Relaxed surfaces of Zr2TaB6 (P6/mmm)

Miller indices refer to the conventional cell with roughly a = 3.1 Å, c = 10.4 Å. A slab's termination, or an adsorbate's site, needn't be the most stable one. Unless it was free, the lattice is the bulk crystal's, which may come from another functional.

A (10-13) slab (30 B, 5 Ta and 10 Zr atoms), relaxed in r2SCAN:
45
Lattice="3.1386 0 0 1.5693 13.2129 0 0 0 24.3831" pbc="T T F"
B 1.569 0.756 7.578
B 3.139 5.325 7.623
B 1.569 9.826 7.711
Zr 3.139 2.705 7.852
Zr 1.569 7.247 7.919
B 3.139 0.178 8.02
B 1.569 4.709 8.095
B 3.139 9.19 8.111
Ta 3.139 11.567 8.083
B 1.569 3.532 9.624
B 3.139 8.038 9.703
B 1.569 12.286 9.706
Zr 1.569 1.008 10.046
Zr 3.139 5.513 10.06
Ta 1.569 9.874 10.101
B 3.139 2.968 10.333
B 1.569 7.464 10.403
B 3.139 11.714 10.394
B 3.139 1.857 11.837
B 3.139 10.591 11.833
B 1.569 6.344 11.86
Zr 1.569 3.812 12.175
Ta 3.139 8.181 12.192
Zr 1.569 12.549 12.208
B 1.569 1.291 12.546
B 1.569 10.017 12.523
B 3.139 5.77 12.55
B 1.569 0.18 14.05
B 3.139 4.647 13.989
B 1.569 8.897 13.98
Zr 3.139 2.141 14.337
Ta 1.569 6.487 14.282
Zr 3.139 10.849 14.323
B 1.569 4.075 14.677
B 3.139 8.323 14.68
B 1.569 12.829 14.759
Ta 3.139 4.794 16.3
B 3.139 7.172 16.272
B 1.569 11.652 16.288
B 1.569 2.97 16.363
Zr 1.569 0.443 16.532
Zr 1.569 9.114 16.464
B 1.569 6.535 16.672
B 3.139 2.393 16.805
B 3.139 11.036 16.76

A (11-26) slab (54 B, 9 Ta and 18 Zr atoms), relaxed in r2SCAN:
81
Lattice="5.4361 0 0 0 14.0266 0 0 0 24.4307" pbc="T T F"
B 1.884 1.203 7.604
B 3.552 1.203 7.604
Zr 2.718 3.639 7.553
Zr 2.718 8.386 7.623
B 1.879 6.046 7.663
B 3.558 6.046 7.663
B 1.859 10.813 7.767
B 3.577 10.813 7.767
Ta 2.718 12.967 7.803
B 0.891 0.13 8.55
B 4.545 0.13 8.55
Zr 0 2.535 8.64
B 0.906 4.913 8.589
B 4.53 4.913 8.589
Zr 0 7.31 8.707
B 0.9 9.67 8.66
B 4.537 9.67 8.66
Ta 0 11.924 8.789
B 1.814 3.853 9.836
B 3.622 3.853 9.836
Zr 2.718 1.486 9.912
Zr 2.718 6.246 9.947
B 1.811 8.618 9.917
B 3.625 8.618 9.917
B 1.814 13.146 9.899
B 3.622 13.146 9.899
Ta 2.718 10.868 9.982
Zr 0 0.412 11.024
B 0.898 2.793 11.011
B 4.538 2.793 11.011
Zr 0 5.166 11.026
Ta 0 9.82 11.045
B 0.9 12.08 11.031
B 4.536 12.08 11.031
B 0.9 7.548 11.07
B 4.536 7.548 11.07
B 1.807 1.746 12.215
B 3.629 1.746 12.215
Zr 2.718 4.12 12.206
B 1.803 6.496 12.234
B 3.633 6.496 12.234
Ta 2.718 8.759 12.215
B 1.803 11.023 12.197
B 3.633 11.023 12.197
Zr 2.718 13.399 12.224
B 0.898 0.7 13.42
B 4.538 0.7 13.42
Zr 0 3.08 13.406
B 0.9 5.439 13.399
B 4.536 5.439 13.399
Ta 0 7.699 13.386
B 0.9 9.971 13.361
B 4.536 9.971 13.361
Zr 0 12.353 13.405
Ta 2.718 6.651 14.449
Zr 2.718 2.007 14.518
B 1.814 4.373 14.532
B 3.622 4.373 14.532
B 1.811 8.901 14.513
B 3.625 8.901 14.513
Zr 2.718 11.273 14.484
B 1.814 13.666 14.595
B 3.622 13.666 14.595
Ta 0 5.595 15.641
Zr 0 10.209 15.724
Zr 0 0.958 15.791
B 0.9 7.849 15.771
B 4.537 7.849 15.771
B 0.906 12.606 15.841
B 4.53 12.606 15.841
B 0.891 3.362 15.881
B 4.545 3.362 15.881
Ta 2.718 4.552 16.628
B 1.859 6.706 16.664
B 3.577 6.706 16.664
B 1.884 2.289 16.826
B 3.552 2.289 16.826
Zr 2.718 9.133 16.807
B 1.879 11.473 16.767
B 3.558 11.473 16.767
Zr 2.718 13.88 16.878

A (0001) slab (12 B, 2 Ta and 4 Zr atoms), relaxed in r2SCAN with the first 9 atoms held:
18
Lattice="3.1386 0 0 -1.5693 2.7181 0 0 0 34.0254" pbc="T T F"
Zr 0 0 12.547
B 1.569 0.906 14.338
B 0 1.812 14.338
Zr 0 0 16.129
B 1.569 0.906 17.897
B 0 1.812 17.897
Ta 0 0 19.536
B 1.569 0.906 21.175
B 0 1.812 21.175
B 1.569 0.906 7.535
B 0 1.812 7.535
Ta 0 0 9.147
B 1.569 0.906 10.772
B 0 1.812 10.772
Zr 0 0 22.936
B 1.569 0.906 24.741
B 0 1.812 24.741
Zr 0 0 26.439

A (10-12) slab (60 B, 10 Ta and 20 Zr atoms), relaxed in r2SCAN with the first 36 atoms held:
90
Lattice="3.1386 0 0 0 23.4641 0 0 0 27.0866" pbc="T T F"
Ta 1.569 7.954 11.514
B 0 9.826 11.471
Ta 1.569 19.686 11.514
B 0 21.558 11.471
B 0 6.081 11.558
B 0 17.813 11.558
B 1.569 1.668 12.317
Zr 0 3.675 12.344
B 1.569 13.4 12.317
Zr 0 15.407 12.344
B 1.569 5.661 12.361
B 1.569 17.393 12.361
B 0 1.248 13.12
B 0 8.987 13.077
Zr 1.569 10.973 13.093
B 0 12.98 13.12
B 0 20.719 13.077
Zr 1.569 22.705 13.093
Ta 0 6.694 13.923
B 1.569 8.567 13.88
Ta 0 18.426 13.923
B 1.569 20.299 13.88
B 1.569 4.822 13.966
B 1.569 16.554 13.966
B 0 0.408 14.726
B 0 12.141 14.726
Zr 1.569 2.416 14.753
B 0 4.402 14.769
Zr 1.569 14.148 14.753
B 0 16.134 14.769
B 1.569 7.727 15.486
Zr 0 9.714 15.502
B 1.569 11.721 15.529
B 1.569 19.459 15.486
Zr 0 21.446 15.502
B 1.569 23.453 15.529
Zr 0 6.132 7.536
B 1.569 4.304 7.592
B 1.569 15.675 7.737
B 0 3.796 8.191
B 0 15.454 8.163
Zr 1.569 1.784 8.266
B 0 11.435 8.318
Zr 1.569 13.342 8.256
B 0 23.27 8.312
B 1.569 22.78 8.838
B 1.569 10.95 8.867
B 1.569 7.359 9.121
Ta 0 9.222 9.224
B 1.569 19.202 9.197
Ta 0 20.999 9.231
B 0 14.633 9.844
B 0 18.676 9.753
B 0 2.917 9.868
B 0 6.903 9.905
Zr 1.569 16.753 9.885
Zr 1.569 4.943 9.952
Zr 0 0.514 10.699
B 1.569 2.494 10.666
B 1.569 10.227 10.687
Zr 0 12.223 10.703
B 1.569 14.224 10.656
B 1.569 21.997 10.689
Ta 1.569 5.468 16.273
B 0 7.325 16.307
Ta 1.569 17.163 16.308
B 0 19.039 16.312
B 0 3.562 16.386
B 0 15.302 16.369
Zr 0 12.882 17.135
Zr 0 1.083 17.235
B 1.569 3.139 17.187
B 1.569 10.893 17.183
B 1.569 14.869 17.152
B 1.569 22.557 17.24
Zr 1.569 8.431 17.903
Zr 1.569 20.128 17.918
B 0 22.06 17.856
B 0 10.489 17.968
B 0 6.544 18.08
B 0 18.21 18.151
Ta 0 4.274 18.587
B 1.569 6.02 18.615
Ta 0 15.884 18.6
B 1.569 17.666 18.641
B 1.569 2.395 18.908
B 1.569 14.09 18.945
B 0 2.164 19.359
Zr 1.569 11.733 19.54
B 0 13.613 19.505
